Relaxed structures: P-6m2 NbN(10-10) on R-3m B6As(10-11)

6 cells of NbN(10-10) on 2 of B6As(10-11), with [1-210] along [1-210]; the film is strained by +4.0% and +0.7% in the plane and −1.2% along its normal. The learned potential PET-MAD placed the film on the substrate, for up to three pairs of terminations. DFT then relaxed up to 6 Å on each side of the interface, with the rest of the substrate held and the rest of the film rigid, and the same atoms of each slab alone.

The interface (16 As, 96 B, 30 N and 30 Nb atoms), relaxed in r2SCAN+rVV10:
172
Lattice="-3.5378 5.0061 0 -7.0838 -5.0061 0 0 0 44.8" pbc="T T F"
As -6.36 -0.746 7.074
As -4.587 4.26 7.074
B -7.251 2.381 7.938
B -1.94 2.381 7.938
B -8.611 1.417 8.021
B -3.3 1.417 8.021
B -5.266 -1.924 8.352
B -7.105 0.684 8.353
B -1.794 0.684 8.353
B -3.493 3.082 8.352
B -7.905 -3.062 9.221
B -9.067 -1.422 9.221
B -3.756 -1.422 9.221
B -6.132 1.944 9.221
B -6.189 -3.205 9.305
B -8.625 0.242 9.307
B -3.314 0.242 9.307
B -4.416 1.801 9.305
B -5.207 -1.964 10.12
B -7.126 0.757 10.12
B -1.815 0.757 10.12
B -3.434 3.042 10.12
B -3.649 -2.576 10.581
B -1.876 2.43 10.581
B -5.094 -3.599 10.805
B -3.321 1.407 10.805
As -6.187 -0.618 11.207
As -0.876 -0.618 11.207
As -7.966 -1.876 12.165
As -2.655 -1.876 12.165
B -5.508 -3.893 12.525
B -3.735 1.113 12.525
B -6.973 -4.928 12.778
B -5.2 0.078 12.778
B -7.01 -3.26 13.236
B -8.951 -0.513 13.236
B -3.641 -0.513 13.236
B -5.237 1.746 13.236
B -5.508 -2.73 14.027
B -7.95 0.725 14.027
B -2.639 0.725 14.027
B -3.735 2.276 14.027
B -5.105 -1.017 14.175
B -6.201 0.533 14.175
B -0.89 0.533 14.175
B -3.332 3.989 14.175
B -6.973 -3.234 14.965
B -8.914 -0.487 14.965
B -3.604 -0.487 14.965
B -5.2 1.772 14.965
B -5.414 -3.826 15.423
B -3.641 1.18 15.423
B -6.878 -4.861 15.676
B -5.105 0.145 15.676
As -7.958 -1.871 16.037
As -2.648 -1.871 16.037
As -4.428 -3.129 17.011
As -2.655 1.877 17.011
B -5.508 -0.14 17.372
B -0.198 -0.14 17.372
B -6.973 -1.175 17.625
B -1.662 -1.175 17.625
B -5.414 -1.766 18.083
B -7.01 0.493 18.083
B -1.699 0.493 18.083
B -3.641 3.24 18.083
B -7.281 -3.983 18.873
B -9.723 -0.528 18.873
B -4.412 -0.528 18.873
B -5.508 1.023 18.873
B -6.878 -2.27 19.022
B -7.974 -0.719 19.022
B -2.663 -0.719 19.022
B -5.105 2.736 19.022
B -5.377 -1.74 19.812
B -6.973 0.519 19.812
B -1.662 0.519 19.812
B -3.604 3.266 19.812
B -5.414 -0.073 20.27
B -0.103 -0.073 20.27
B -6.878 -1.108 20.523
B -1.567 -1.108 20.523
As -4.438 -3.136 20.885
As -2.629 1.896 20.884
As -4.433 0.621 21.834
As -6.197 -4.38 21.886
B -2 -1.413 22.157
B -7.25 -1.371 22.293
B -3.484 -2.461 22.488
B -8.706 -2.399 22.467
B -3.498 -0.786 22.877
B -5.447 1.972 22.877
B -7.158 -2.999 22.986
B -8.755 -0.74 22.986
B -1.956 -0.233 23.567
B -4.411 3.241 23.567
B -1.579 1.47 23.807
B -2.679 3.026 23.807
B -4.43 -1.973 23.944
B -6.189 -1.788 23.896
B -7.29 -0.23 23.896
B -6.878 1.49 23.943
B -3.361 -0.707 24.558
B -5.328 2.075 24.558
B -7.223 -3.038 24.729
B -8.812 -0.789 24.728
B -1.749 -1.235 24.972
B -8.777 -2.449 25.363
B -3.138 -2.217 25.388
B -7.229 -1.355 25.381
As -4.05 0.892 25.461
As -6.648 -4.699 25.763
N -1.032 -0.729 26.164
N -6.827 -1.069 26.85
N -2.021 2.326 26.849
N -2.931 -2.069 26.954
N -5.044 -3.562 27.203
N -4.565 0.529 27.174
Nb -2.449 0.152 27.654
Nb -4.214 2.65 27.654
Nb -7.102 -3.096 27.758
Nb -4.816 -1.556 27.769
Nb -8.829 -0.652 27.759
Nb -6.615 0.989 27.77
N -1.254 0.993 29.335
N -3.023 3.495 29.334
N -3.591 -0.668 29.4
N -5.369 1.848 29.4
N -5.969 -2.321 29.453
N -7.721 0.158 29.453
Nb -6.262 -4.422 30.236
Nb -1.534 -1.081 30.2
Nb -3.302 1.423 30.221
Nb -3.896 -2.75 30.265
Nb -8.034 -1.922 30.255
Nb -5.663 -0.246 30.257
N -5.078 -3.586 31.92
N -2.717 -1.917 31.92
N -6.847 -1.083 31.92
N -0.356 -0.249 31.92
N -4.486 0.586 31.92
N -2.124 2.254 31.92
Nb -7.145 -3.168 32.752
Nb -4.784 -1.5 32.752
Nb -8.914 -0.666 32.752
Nb -2.423 0.169 32.752
Nb -6.553 1.003 32.752
Nb -4.191 2.672 32.752
N -5.966 -2.333 34.437
N -3.604 -0.664 34.437
N -7.734 0.17 34.437
N -1.243 1.004 34.437
N -5.373 1.839 34.437
N -3.012 3.507 34.437
Nb -6.261 -4.42 35.285
Nb -3.9 -2.751 35.285
Nb -8.03 -1.917 35.285
Nb -1.539 -1.082 35.285
Nb -5.669 -0.248 35.285
Nb -3.308 1.421 35.285
N -5.08 -3.585 36.984
N -2.719 -1.917 36.984
N -6.849 -1.082 36.984
N -0.358 -0.248 36.984
N -4.488 0.587 36.984
N -2.127 2.255 36.984
Nb -7.142 -3.165 37.734
Nb -4.78 -1.497 37.734
Nb -8.911 -0.662 37.734
Nb -2.419 0.172 37.734
Nb -6.549 1.006 37.734
Nb -4.188 2.675 37.734

The strained slab of P-6m2 NbN(10-10) alone (30 N and 30 Nb atoms), relaxed in r2SCAN+rVV10:
60
Lattice="-3.5378 5.0061 0 -7.0838 -5.0061 0 0 0 24" pbc="T T F"
N -5.116 -3.584 6.72
N -2.755 -1.915 6.72
N -6.885 -1.081 6.72
N -0.393 -0.246 6.72
N -4.523 0.588 6.72
N -2.162 2.257 6.72
Nb -7.181 -3.166 7.277
Nb -4.82 -1.497 7.277
Nb -8.95 -0.663 7.277
Nb -2.459 0.172 7.277
Nb -6.589 1.006 7.277
Nb -4.228 2.675 7.277
N -6 -2.332 9.033
N -3.639 -0.663 9.033
N -7.769 0.171 9.033
N -1.278 1.006 9.033
N -5.408 1.84 9.033
N -3.047 3.509 9.033
Nb -6.297 -4.418 9.844
Nb -3.935 -2.749 9.844
Nb -8.065 -1.915 9.844
Nb -1.574 -1.081 9.844
Nb -5.704 -0.246 9.844
Nb -3.343 1.423 9.844
N -5.115 -3.584 11.533
N -2.754 -1.915 11.533
N -6.884 -1.081 11.533
N -0.393 -0.246 11.533
N -4.523 0.588 11.533
N -2.162 2.257 11.533
Nb -7.182 -3.166 12.365
Nb -4.821 -1.497 12.365
Nb -8.951 -0.663 12.365
Nb -2.46 0.171 12.365
Nb -6.59 1.006 12.365
Nb -4.229 2.674 12.365
N -6.003 -2.331 14.05
N -3.642 -0.662 14.05
N -7.772 0.172 14.05
N -1.28 1.007 14.05
N -5.411 1.841 14.05
N -3.049 3.51 14.05
Nb -6.298 -4.417 14.898
Nb -3.937 -2.749 14.898
Nb -8.067 -1.914 14.898
Nb -1.576 -1.08 14.898
Nb -5.706 -0.246 14.898
Nb -3.345 1.423 14.898
N -5.118 -3.583 16.597
N -2.756 -1.914 16.597
N -6.887 -1.08 16.597
N -0.395 -0.245 16.597
N -4.525 0.589 16.597
N -2.164 2.258 16.597
Nb -7.179 -3.163 17.348
Nb -4.818 -1.494 17.348
Nb -8.948 -0.66 17.348
Nb -2.456 0.174 17.348
Nb -6.587 1.009 17.348
Nb -4.225 2.678 17.348
